Relaxed structures from a DFT study of these cases:
- an O vacancy with added F near the interface of amorphous HfO2 on monolayer WSe2
- an O vacancy near the interface of amorphous HfO2 on monolayer WSe2

They can include metastable forms and reference structures, such as a clean host or a free molecule. Learned potentials proposed many of the starting structures, and made any amorphous part.

A periodic cell (FH8Hf50O104Se32W16, charge -1), relaxed in r2SCAN+rVV10:
211
Lattice="13.1978 0 0 0 11.4296 0 0 0 20.1295" pbc="T T T"
Se 8.685 0.662 1.536
Se 7 3.516 1.525
Se 10.351 3.516 1.533
Se 8.673 6.407 1.52
Se 2.047 0.652 1.611
Se 5.344 0.684 1.6
Se 11.985 0.669 1.578
Se 0.415 3.519 1.567
Se 3.681 3.492 1.595
Se 2.05 6.391 1.588
Se 5.315 6.386 1.551
Se 11.988 6.378 1.56
Se 0.417 9.242 1.584
Se 3.677 9.284 1.609
Se 7.031 9.268 1.556
Se 10.339 9.252 1.556
W 5.365 2.597 3.242
W 8.682 2.579 3.183
W 11.965 2.575 3.238
W 0.402 5.421 3.242
W 3.685 5.417 3.231
W 7.017 5.436 3.17
W 10.323 5.428 3.192
W 5.358 8.314 3.204
W 8.678 8.305 3.207
W 11.964 8.278 3.235
W 7.036 11.165 3.225
W 10.324 11.152 3.229
W 2.039 2.558 3.263
W 2.058 8.293 3.263
W 0.407 11.136 3.275
W 3.705 11.157 3.287
Se 7.059 3.552 4.843
Se 5.367 6.388 4.825
Se 8.662 6.38 4.838
Se 5.402 0.702 4.925
Se 8.682 0.695 4.882
Se 11.949 0.678 4.92
Se 0.393 3.531 4.921
Se 3.688 3.524 4.905
Se 10.3 3.541 4.873
Se 2.039 6.375 4.9
Se 11.942 6.372 4.902
Se 0.4 9.223 4.93
Se 3.728 9.23 4.926
Se 7.022 9.245 4.876
Se 10.313 9.242 4.898
Se 2.047 0.664 4.953
H 5.87 6.665 7.054
O 5.436 3.435 7.201
H 2.782 5.682 7.238
H 8.605 6.923 7.371
H 0.347 0.461 7.533
O 3.541 6.115 7.655
O 0.127 10.945 7.653
O 0.886 2.114 7.793
O 10.967 2.679 7.851
O 6.159 6.287 7.898
Hf 5.905 1.707 8.015
O 8.494 7.631 8.018
O 13.186 5.084 8.067
O 3.983 0.963 8.234
O 2.775 9.428 8.186
O 7.925 1.285 8.327
O 1.051 7.701 8.396
Hf 12.684 3.303 8.643
Hf 4.982 4.692 8.697
O 11.979 8.622 8.877
O 5.997 11.119 8.876
O 3.145 3.818 9.049
Hf 0.628 9.675 9.007
Hf 2.364 1.922 9.07
Hf 2.997 7.524 9.09
Hf 9.781 1.917 9.178
O 10.768 6.405 9.293
O 4.949 8.513 9.325
Hf 4.062 10.489 9.262
Hf 12.858 6.573 9.361
Hf 10.061 8.262 9.386
Hf 6.891 7.412 9.5
O 5.791 2.876 9.622
O 9.853 11.187 9.649
O 8.868 3.628 9.697
O 2.071 0.006 9.83
O 8.094 9.171 9.795
Hf 7.754 11.156 9.84
O 6.455 5.392 10.196
O 4.073 6.015 10.183
O 11.523 1.648 10.331
O 0.874 2.936 10.254
O 11.946 4.385 10.36
O 1.653 6.258 10.404
O 2.036 9.027 10.581
O 8.696 7.026 10.685
Hf 9.972 5.132 10.784
O 12.905 10.615 10.855
O 8.329 1.372 11.009
Hf 7.227 3.278 11.015
Hf 2.348 4.383 10.965
O 3.237 2.208 11.075
O 12.911 7.565 11.247
O 10.44 8.996 11.269
O 4.309 10.741 11.296
Hf 11.063 11.225 11.367
O 6.338 7.81 11.564
O 7.064 10.441 11.664
Hf 1.52 11.076 11.814
Hf 12.585 2.902 11.855
Hf 5.188 6.031 11.888
F 10.417 3.282 11.984
O 8.392 4.564 12.02
Hf 1.641 7.729 12.086
Hf 8.42 8.7 12.09
O 6.257 1.827 12.199
O 10.687 6.09 12.263
Hf 4.352 1.252 12.365
O 0.875 4.437 12.371
O 3.613 4.797 12.413
O 3.727 7.813 12.381
O 0.768 1.393 12.644
O 6.036 4.304 12.63
Hf 5.223 9.338 12.575
Hf 11.658 7.663 12.833
O 11.395 1.177 12.852
O 9.368 10.73 12.856
Hf 7.632 0.513 13.081
O 1.24 9.522 13.077
O 2.887 0.153 13.272
O 9.659 8.185 13.646
O 5.579 11.281 13.586
O 8.514 2.288 13.705
O 12.036 3.752 13.656
O 0.526 7.232 13.729
O 7.067 8.936 13.687
O 11.848 9.552 13.737
Hf 7.804 4.264 13.906
O 3.722 2.451 13.951
O 5.159 6.348 14.044
O 7.942 6.269 14.069
Hf 10.55 2.449 14.172
Hf 0.243 5.147 14.303
Hf 4.299 4.344 14.379
Hf 1.895 1.541 14.461
O 2.616 5.574 14.631
O 11.639 6.384 14.557
O 4.726 8.996 14.606
Hf 10.162 10.068 14.841
O 0.908 3.224 14.951
O 6.237 3.965 15.112
O 9.591 4.298 15.075
Hf 6.609 7.525 15.075
Hf 0.307 9.394 15.06
O 7.721 11.304 15.067
Hf 9.759 6.519 15.161
O 10.153 0.745 15.318
Hf 3.446 7.276 15.28
O 1.226 11.23 15.42
Hf 5.632 10.707 15.512
O 2.036 8.613 15.822
O 10.135 8.372 16.013
O 11.918 10.345 16.049
O 11.535 2.619 16.097
O 0.11 5.218 16.32
O 7.933 6.826 16.432
O 5.164 7.081 16.403
O 2.373 2.001 16.497
O 4.224 3.958 16.516
O 6.675 9.311 16.549
O 6.081 1.13 16.578
O 8.136 2.879 16.824
O 4.038 11.024 16.788
Hf 8.319 0.8 16.867
O 12.863 8.063 16.912
Hf 0.266 3.224 16.954
Hf 11.402 0.62 17.122
Hf 6.202 3.407 17.069
O 10.177 5.833 17.116
O 2.927 6.589 17.114
O 9.615 10.621 17.132
Hf 10.101 3.723 17.228
Hf 1.971 0.111 17.393
O 0.11 1.172 17.587
Hf 10.841 8.934 17.814
Hf 1.659 8.013 17.873
O 9.958 1.712 17.99
Hf 12.349 6.132 17.953
Hf 3.248 3.062 18.082
O 6.451 5.131 18.067
O 11.895 4.103 18.188
Hf 4.738 6.477 18.234
Hf 8.188 6.424 18.307
Hf 5.114 0.47 18.374
O 1.407 9.951 18.374
O 7.327 0.044 18.476
O 1.452 3.667 18.454
Hf 7.111 9.42 18.495
O 8.876 8.371 18.607
O 5.258 2.543 18.652
O 11.712 10.611 18.732
O 3.156 1.068 18.791
O 9.005 4.551 18.918
O 0.78 6.62 18.936
O 6.468 7.498 18.89
O 11.251 7.43 18.98
O 3.611 8.08 18.957
H 12.653 10.508 18.965
O 3.65 4.945 19.132
H 2.722 5.241 19.217
H 4.123 8.91 19.164
O 5.299 10.08 19.16
H 8.464 3.953 19.45

A periodic cell (FH8Hf50O104Se32W16, net moment 1 μB), relaxed in r2SCAN+rVV10:
211
Lattice="13.1978 0 0 0 11.4296 0 0 0 20.1295" pbc="T T T"
Se 7.02 3.527 1.545
Se 8.685 6.415 1.538
Se 2.061 0.67 1.618
Se 5.364 0.7 1.616
Se 8.699 0.68 1.552
Se 11.997 0.674 1.595
Se 0.427 3.533 1.594
Se 3.699 3.503 1.611
Se 10.364 3.528 1.561
Se 2.071 6.402 1.6
Se 5.33 6.389 1.575
Se 12.007 6.38 1.591
Se 0.426 9.255 1.595
Se 3.692 9.286 1.605
Se 7.052 9.278 1.564
Se 10.356 9.264 1.579
W 8.695 2.59 3.211
W 7.034 5.44 3.194
W 10.327 5.447 3.216
W 5.379 8.335 3.206
W 8.694 8.311 3.223
W 7.055 11.171 3.237
W 10.329 11.17 3.25
W 2.05 2.571 3.282
W 5.385 2.617 3.264
W 11.98 2.572 3.263
W 0.441 5.446 3.267
W 3.693 5.416 3.254
W 2.062 8.306 3.27
W 11.984 8.281 3.255
W 0.435 11.15 3.29
W 3.716 11.157 3.284
Se 5.376 6.406 4.834
Se 5.411 0.703 4.927
Se 8.69 0.704 4.908
Se 11.968 0.679 4.944
Se 0.41 3.542 4.941
Se 3.709 3.531 4.931
Se 7.067 3.565 4.88
Se 10.317 3.554 4.897
Se 2.065 6.402 4.929
Se 8.672 6.394 4.865
Se 11.961 6.381 4.927
Se 3.745 9.242 4.919
Se 7.036 9.257 4.892
Se 10.329 9.252 4.914
Se 2.073 0.671 4.968
Se 0.419 9.236 4.952
H 5.788 6.625 7.067
O 5.423 3.361 7.26
H 2.641 5.304 7.41
H 8.504 6.861 7.41
O 3.44 5.817 7.603
H 0.194 0.157 7.678
O 0.88 2.004 7.761
O 10.977 2.59 7.811
O 13.122 10.665 7.821
O 6.032 6.261 7.929
O 3.249 9.182 7.863
O 8.378 7.607 8.011
Hf 5.881 1.637 8.106
O 0.041 5.058 8.13
O 3.968 0.866 8.225
O 7.902 1.232 8.34
O 1.024 7.637 8.495
Hf 12.697 3.239 8.594
Hf 4.937 4.622 8.74
Hf 2.992 7.484 8.86
O 11.867 8.407 8.89
O 10.583 6.183 8.999
O 5.967 11.087 8.995
Hf 2.333 1.778 9.05
Hf 9.787 1.87 9.166
O 3.178 3.644 9.21
Hf 0.434 9.494 9.307
Hf 4.031 10.347 9.262
Hf 9.97 8.079 9.377
Hf 12.697 6.448 9.494
Hf 6.816 7.409 9.525
O 5.108 8.455 9.45
O 5.785 2.822 9.707
O 8.88 3.616 9.691
O 2.016 11.234 9.677
O 9.843 11.188 9.654
O 8.094 9.106 9.852
Hf 7.77 11.117 9.871
O 0.865 2.849 10.246
O 6.373 5.385 10.211
O 3.912 5.994 10.172
O 11.918 4.235 10.255
O 2.392 8.898 10.319
O 11.471 1.622 10.351
O 1.406 6.178 10.618
Hf 9.98 5.089 10.699
O 8.817 6.96 10.775
O 12.977 10.798 10.942
O 8.323 1.369 11.019
Hf 2.263 4.415 10.959
O 3.041 1.684 11.107
Hf 7.248 3.279 11.053
O 13.148 8.197 11.063
O 10.446 9.041 11.217
O 11.454 6.33 11.38
O 4.296 10.665 11.358
Hf 11.07 11.215 11.394
O 6.42 7.742 11.648
O 7.097 10.429 11.703
Hf 1.662 11.381 11.763
Hf 12.569 2.866 11.856
Hf 5.125 6.035 11.866
F 10.452 3.382 12.017
O 8.456 4.616 12.022
Hf 1.748 7.826 11.967
Hf 8.457 8.693 12.106
O 6.298 1.862 12.271
Hf 4.424 1.185 12.419
O 0.867 4.303 12.419
O 3.624 4.696 12.373
O 3.795 7.795 12.409
O 6.082 4.352 12.641
Hf 5.277 9.312 12.58
Hf 11.747 7.778 12.659
O 0.777 1.464 12.752
O 11.386 1.204 12.854
O 1.432 9.676 12.934
O 9.389 10.72 12.906
Hf 7.665 0.515 13.118
O 2.947 0.216 13.384
O 0.522 7.253 13.514
O 9.797 8.113 13.548
O 11.928 9.677 13.55
O 5.616 11.264 13.595
O 8.538 2.312 13.699
O 12.062 3.712 13.694
O 7.144 8.937 13.744
O 3.808 2.495 13.944
Hf 7.824 4.284 13.91
O 5.179 6.346 14.039
O 8.013 6.285 14.104
Hf 10.56 2.451 14.203
O 11.55 6.293 14.177
Hf 0.227 5.163 14.263
Hf 4.339 4.386 14.389
Hf 1.988 1.662 14.505
O 2.63 5.612 14.589
O 4.733 9.008 14.612
Hf 0.478 9.644 14.767
Hf 10.292 10.077 14.812
O 0.966 3.325 15.036
O 6.274 3.978 15.134
O 9.606 4.291 15.092
Hf 6.627 7.523 15.09
O 7.695 11.349 15.108
Hf 9.823 6.52 15.154
O 10.164 0.727 15.317
Hf 3.424 7.311 15.254
O 1.342 11.328 15.409
Hf 5.636 10.721 15.539
O 1.859 8.551 15.743
O 12.066 10.41 15.885
O 10.236 8.367 15.969
O 11.535 2.605 16.113
O 13.127 5.278 16.305
O 5.142 7.083 16.387
O 2.491 2.006 16.506
O 4.25 4.027 16.542
O 7.961 6.859 16.451
O 6.068 1.142 16.623
O 6.645 9.312 16.574
O 4.048 11.008 16.836
Hf 8.364 0.765 16.9
O 8.155 2.846 16.866
Hf 0.217 3.284 16.972
Hf 11.45 0.575 17.104
Hf 6.219 3.4 17.08
O 10.214 5.82 17.097
O 2.881 6.633 17.083
O 9.72 10.581 17.099
Hf 10.098 3.704 17.238
O 12.698 7.981 17.198
Hf 1.996 0.14 17.417
O 0.15 1.196 17.562
Hf 1.555 7.989 17.857
Hf 10.824 8.838 17.869
O 10.001 1.663 17.991
Hf 3.257 3.096 18.087
O 6.466 5.134 18.069
Hf 12.298 6.099 18.117
Hf 4.709 6.474 18.208
O 11.867 4.049 18.253
Hf 8.184 6.43 18.319
O 1.406 9.942 18.341
Hf 5.113 0.492 18.403
O 1.447 3.696 18.436
O 7.354 0.009 18.488
Hf 7.045 9.4 18.524
O 8.825 8.398 18.616
O 5.255 2.568 18.679
O 11.807 10.511 18.66
O 3.155 1.094 18.826
H 12.766 10.373 18.811
O 9.008 4.554 18.926
O 6.43 7.475 18.914
O 0.797 6.584 19.02
O 3.568 8.057 18.955
O 11.057 7.295 19.113
O 3.614 4.98 19.151
H 2.684 5.28 19.221
H 4.05 8.89 19.178
O 5.276 10.113 19.229
H 8.435 3.957 19.425

A periodic cell (FH8Hf50O104Se32W16, charge -1), relaxed in r2SCAN+rVV10:
211
Lattice="13.1978 0 0 0 11.4296 0 0 0 20.1295" pbc="T T T"
Se 8.691 0.69 1.545
Se 7.005 3.539 1.534
Se 10.352 3.537 1.547
Se 8.677 6.424 1.526
Se 2.044 0.678 1.612
Se 5.35 0.714 1.597
Se 11.985 0.692 1.585
Se 0.417 3.543 1.583
Se 3.682 3.516 1.603
Se 2.052 6.409 1.597
Se 5.315 6.401 1.555
Se 11.997 6.394 1.581
Se 0.416 9.264 1.586
Se 3.676 9.303 1.598
Se 7.037 9.291 1.554
Se 10.346 9.275 1.563
W 5.368 2.619 3.248
W 8.682 2.603 3.198
W 3.686 5.44 3.241
W 10.325 5.449 3.203
W 7.019 5.458 3.178
W 5.36 8.337 3.194
W 8.681 8.326 3.208
W 11.969 8.301 3.245
W 7.039 11.189 3.224
W 10.327 11.174 3.238
W 2.043 2.579 3.273
W 11.966 2.594 3.252
W 0.409 5.445 3.259
W 2.06 8.316 3.26
W 0.409 11.156 3.279
W 3.708 11.179 3.274
Se 5.367 6.419 4.828
Se 8.663 6.404 4.844
Se 5.401 0.718 4.923
Se 8.68 0.714 4.89
Se 11.955 0.695 4.931
Se 3.694 3.546 4.913
Se 0.397 3.55 4.934
Se 7.053 3.577 4.858
Se 10.301 3.563 4.886
Se 2.048 6.409 4.912
Se 11.945 6.396 4.916
Se 0.408 9.245 4.939
Se 3.735 9.257 4.905
Se 7.021 9.268 4.871
Se 10.313 9.262 4.904
Se 2.057 0.678 4.954
H 5.826 6.595 7.043
O 5.416 3.37 7.26
H 2.679 5.344 7.325
H 8.494 6.92 7.358
O 3.462 5.841 7.605
H 0.188 0.175 7.665
O 0.883 2.012 7.765
O 10.983 2.606 7.814
O 13.11 10.69 7.839
O 6.057 6.255 7.921
O 3.23 9.205 7.872
O 8.379 7.634 8
Hf 5.887 1.643 8.079
O 0.049 5.078 8.136
O 3.974 0.877 8.23
O 7.907 1.242 8.339
O 1.025 7.651 8.497
Hf 12.706 3.257 8.58
Hf 4.943 4.628 8.732
Hf 2.993 7.497 8.854
O 11.87 8.423 8.888
Hf 2.337 1.79 9.047
O 10.588 6.199 8.996
O 5.973 11.093 8.985
Hf 9.793 1.878 9.157
O 3.185 3.654 9.213
Hf 0.442 9.511 9.301
Hf 4.035 10.36 9.258
Hf 9.971 8.094 9.361
O 5.109 8.46 9.43
Hf 12.7 6.467 9.491
Hf 6.819 7.416 9.509
O 9.844 11.195 9.648
O 5.798 2.826 9.694
O 8.884 3.623 9.686
O 2.019 11.246 9.678
O 8.094 9.117 9.851
Hf 7.772 11.129 9.864
O 0.867 2.865 10.24
O 11.913 4.235 10.248
O 6.374 5.395 10.209
O 3.913 6.01 10.171
O 11.472 1.623 10.349
O 2.395 8.911 10.324
O 1.409 6.193 10.617
Hf 9.982 5.099 10.691
O 8.818 6.97 10.761
O 12.98 10.806 10.943
O 8.326 1.377 11.016
Hf 7.25 3.285 11.044
Hf 2.266 4.43 10.951
O 3.042 1.692 11.106
O 13.148 8.208 11.061
O 10.447 9.049 11.207
O 11.459 6.332 11.38
O 4.304 10.672 11.356
Hf 11.072 11.223 11.388
O 6.418 7.754 11.637
O 7.097 10.44 11.697
Hf 12.57 2.875 11.845
Hf 1.663 11.388 11.761
Hf 5.129 6.045 11.859
F 10.447 3.383 12.009
O 8.456 4.63 12.013
Hf 1.75 7.838 11.964
Hf 8.457 8.701 12.094
O 6.297 1.868 12.264
Hf 4.426 1.191 12.414
O 0.869 4.313 12.409
O 3.627 4.705 12.366
O 3.797 7.807 12.411
O 6.083 4.358 12.633
Hf 5.282 9.321 12.581
O 0.78 1.473 12.744
Hf 11.747 7.789 12.651
O 11.39 1.211 12.849
O 1.429 9.685 12.935
O 9.391 10.73 12.897
Hf 7.665 0.523 13.112
O 2.949 0.223 13.38
O 0.521 7.262 13.509
O 9.796 8.119 13.534
O 11.927 9.685 13.546
O 5.619 11.272 13.595
O 8.535 2.322 13.688
O 12.06 3.727 13.678
O 7.148 8.943 13.736
O 3.811 2.503 13.938
Hf 7.825 4.296 13.901
O 5.186 6.357 14.034
O 8.011 6.296 14.099
Hf 10.56 2.464 14.19
Hf 0.226 5.175 14.249
O 11.55 6.304 14.168
Hf 4.344 4.394 14.381
Hf 1.989 1.672 14.499
O 2.636 5.62 14.579
O 4.74 9.017 14.612
Hf 0.474 9.651 14.769
Hf 10.288 10.094 14.805
O 0.963 3.334 15.015
O 6.278 3.993 15.127
O 9.607 4.3 15.073
Hf 9.823 6.531 15.144
Hf 6.634 7.536 15.095
O 7.701 11.358 15.1
Hf 3.432 7.318 15.246
O 10.163 0.743 15.305
O 1.34 11.339 15.402
Hf 5.639 10.733 15.542
O 1.869 8.561 15.728
O 12.063 10.429 15.874
O 10.234 8.382 15.955
O 11.538 2.618 16.096
O 13.136 5.288 16.286
O 5.148 7.089 16.383
O 2.478 2.028 16.497
O 4.253 4.03 16.528
O 7.97 6.866 16.45
O 6.074 1.153 16.617
O 6.651 9.326 16.576
O 8.157 2.86 16.848
O 4.046 11.032 16.823
Hf 8.362 0.781 16.894
Hf 0.224 3.295 16.958
Hf 11.45 0.592 17.094
Hf 6.224 3.424 17.078
O 10.232 5.824 17.067
O 2.887 6.645 17.072
O 9.721 10.598 17.083
Hf 10.102 3.719 17.225
O 12.703 8 17.172
Hf 1.998 0.158 17.411
O 0.148 1.211 17.552
Hf 1.561 8.004 17.843
Hf 10.828 8.854 17.854
O 10 1.678 17.977
Hf 3.258 3.116 18.083
O 6.466 5.155 18.062
Hf 12.302 6.111 18.097
O 11.874 4.06 18.231
Hf 4.712 6.498 18.212
Hf 8.188 6.453 18.328
O 1.404 9.958 18.318
Hf 5.115 0.513 18.403
O 1.449 3.721 18.418
O 7.357 0.03 18.484
Hf 7.047 9.423 18.537
O 8.829 8.421 18.597
O 11.805 10.529 18.645
O 5.258 2.59 18.666
O 3.157 1.116 18.812
H 12.76 10.396 18.816
O 9.015 4.574 18.902
O 6.437 7.495 18.904
O 3.567 8.085 18.928
O 0.799 6.598 18.991
O 3.619 4.997 19.132
O 11.048 7.301 19.074
H 2.692 5.299 19.229
H 4.042 8.916 19.172
O 5.266 10.127 19.198
H 8.482 3.986 19.452

A periodic cell (FH8Hf50O104Se32W16, charge -1), relaxed in r2SCAN+rVV10:
211
Lattice="13.1978 0 0 0 11.4296 0 0 0 20.1295" pbc="T T T"
Se 6.984 3.492 1.543
Se 8.655 6.381 1.538
Se 2.026 0.633 1.631
Se 8.668 0.641 1.556
Se 11.964 0.644 1.596
Se 5.325 0.665 1.613
Se 0.397 3.494 1.595
Se 3.66 3.469 1.617
Se 10.33 3.491 1.556
Se 2.029 6.367 1.607
Se 5.293 6.359 1.568
Se 11.968 6.354 1.579
Se 0.397 9.219 1.601
Se 7.013 9.245 1.571
Se 10.322 9.23 1.575
Se 3.656 9.259 1.621
W 8.662 2.555 3.207
W 6.997 5.411 3.188
W 10.304 5.403 3.213
W 5.337 8.29 3.215
W 8.659 8.281 3.222
W 7.016 11.143 3.239
W 2.023 2.534 3.291
W 11.942 2.547 3.261
W 5.347 2.573 3.261
W 0.381 5.402 3.263
W 3.665 5.392 3.251
W 2.038 8.27 3.279
W 11.946 8.255 3.253
W 0.388 11.112 3.293
W 3.687 11.133 3.298
W 10.305 11.129 3.251
Se 5.347 6.367 4.84
Se 11.931 0.649 4.943
Se 5.383 0.675 4.939
Se 8.658 0.669 4.905
Se 0.369 3.51 4.942
Se 3.677 3.501 4.932
Se 7.037 3.53 4.864
Se 10.28 3.515 4.899
Se 2.021 6.354 4.921
Se 8.641 6.357 4.855
Se 11.921 6.351 4.923
Se 3.711 9.208 4.939
Se 7.001 9.223 4.888
Se 10.292 9.217 4.916
Se 2.033 0.634 4.971
Se 0.382 9.2 4.95
H 5.827 6.664 7.067
O 5.483 3.419 7.268
H 2.779 5.638 7.273
H 8.504 7.01 7.324
H 0.371 0.367 7.545
O 0.99 2.084 7.723
O 3.537 6.076 7.684
O 0.133 10.864 7.699
O 11.062 2.376 7.858
O 6.143 6.293 7.904
O 8.41 7.709 7.985
Hf 5.992 1.709 8.119
O 2.863 9.381 8.155
O 4.041 0.96 8.273
O 13.177 5.141 8.303
O 7.991 1.332 8.463
Hf 12.75 3.27 8.516
O 1.051 7.699 8.523
Hf 5.002 4.69 8.731
O 11.945 8.619 8.901
O 6.042 11.12 8.936
Hf 2.403 1.893 9.066
O 3.178 3.794 9.115
O 10.694 6.37 9.069
Hf 3.003 7.527 9.106
Hf 0.653 9.659 9.111
Hf 10.014 8.242 9.324
O 5.022 8.507 9.347
Hf 4.09 10.473 9.274
Hf 10.019 1.983 9.434
Hf 12.754 6.683 9.529
Hf 6.855 7.448 9.497
O 5.808 2.893 9.716
O 8.828 3.671 9.685
O 9.899 11.189 9.788
O 2.092 11.396 9.767
O 8.114 9.167 9.857
Hf 7.838 11.209 9.881
O 11.473 3.746 10.106
O 0.827 2.951 10.185
O 6.475 5.436 10.205
O 4.067 6.026 10.209
O 11.692 1.327 10.5
Hf 9.95 5.136 10.641
O 1.63 6.265 10.555
O 2.261 9.04 10.582
O 8.789 6.994 10.683
O 13.077 10.571 10.925
Hf 2.336 4.386 10.973
O 8.31 1.398 11.103
O 3.164 2.085 11.105
Hf 7.279 3.315 11.057
O 13.103 8 11.186
O 10.484 8.928 11.231
O 4.269 10.759 11.342
O 11.581 6.006 11.451
Hf 11.196 11.034 11.488
O 6.391 7.804 11.588
O 7.047 10.458 11.684
Hf 12.586 2.723 11.828
Hf 1.698 11.086 11.803
Hf 5.201 6.046 11.902
F 10.372 2.915 12.049
O 8.601 4.581 12.088
Hf 1.708 7.773 12.106
Hf 8.438 8.696 12.075
O 6.263 1.885 12.292
O 0.854 4.311 12.343
Hf 4.378 1.277 12.412
O 3.67 4.723 12.401
O 3.805 7.81 12.425
O 0.815 1.348 12.635
O 6.167 4.369 12.596
Hf 5.267 9.352 12.592
Hf 11.693 7.611 12.681
O 9.345 10.628 12.896
O 11.458 0.947 13.037
Hf 7.609 0.505 13.106
O 1.355 9.555 13.12
O 2.951 0.165 13.363
O 9.723 7.94 13.465
O 12.002 3.655 13.583
O 0.464 7.177 13.636
O 11.865 9.51 13.622
O 5.587 11.279 13.61
O 7.123 8.908 13.71
O 8.5 2.256 13.771
Hf 7.819 4.228 13.943
O 3.722 2.471 13.982
O 7.932 6.227 14.142
O 5.177 6.324 14.07
Hf 10.547 2.355 14.157
Hf 0.168 5.082 14.204
O 11.497 6.191 14.212
Hf 4.282 4.36 14.414
Hf 1.904 1.542 14.473
O 2.625 5.597 14.604
O 4.76 8.994 14.624
Hf 10.219 10.107 14.805
O 0.891 3.226 14.927
Hf 0.335 9.44 14.976
O 6.223 3.924 15.115
O 9.592 4.264 15.107
Hf 9.757 6.49 15.141
Hf 6.618 7.524 15.106
O 7.683 11.304 15.102
Hf 3.457 7.282 15.277
O 10.078 0.721 15.382
O 1.25 11.238 15.434
Hf 5.623 10.714 15.547
O 1.99 8.575 15.785
O 10.146 8.384 15.903
O 11.949 10.415 15.927
O 11.535 2.576 16.084
O 13.183 5.218 16.231
O 5.162 7.082 16.421
O 2.351 2.019 16.506
O 4.209 3.978 16.54
O 7.951 6.837 16.464
O 6.063 1.134 16.618
O 6.657 9.312 16.585
O 4.023 11.029 16.82
Hf 8.322 0.784 16.888
O 8.124 2.863 16.86
Hf 0.247 3.224 16.92
O 12.795 8.052 16.904
Hf 11.4 0.593 17.149
Hf 6.189 3.393 17.083
O 10.242 5.836 17.07
O 2.915 6.59 17.102
Hf 10.103 3.711 17.203
O 9.642 10.591 17.171
Hf 1.956 0.126 17.412
O 0.103 1.179 17.604
Hf 1.625 8.005 17.844
Hf 10.817 8.875 17.785
O 9.967 1.704 18.002
Hf 12.329 6.101 17.951
Hf 3.222 3.081 18.095
O 6.433 5.127 18.076
O 11.889 4.075 18.18
Hf 4.714 6.473 18.244
Hf 8.153 6.424 18.336
Hf 5.096 0.48 18.407
O 1.425 3.721 18.41
O 1.378 9.943 18.353
O 7.322 0.032 18.501
Hf 7.086 9.419 18.531
O 8.855 8.362 18.607
O 5.234 2.555 18.672
O 11.776 10.513 18.667
O 3.131 1.087 18.809
O 9.02 4.567 18.893
O 0.772 6.617 18.917
O 6.443 7.488 18.92
O 3.578 8.082 18.942
H 12.727 10.382 18.856
O 11.218 7.389 18.983
O 3.616 4.956 19.154
H 2.688 5.258 19.23
H 4.081 8.911 19.165
O 5.275 10.084 19.185
H 8.503 3.956 19.434
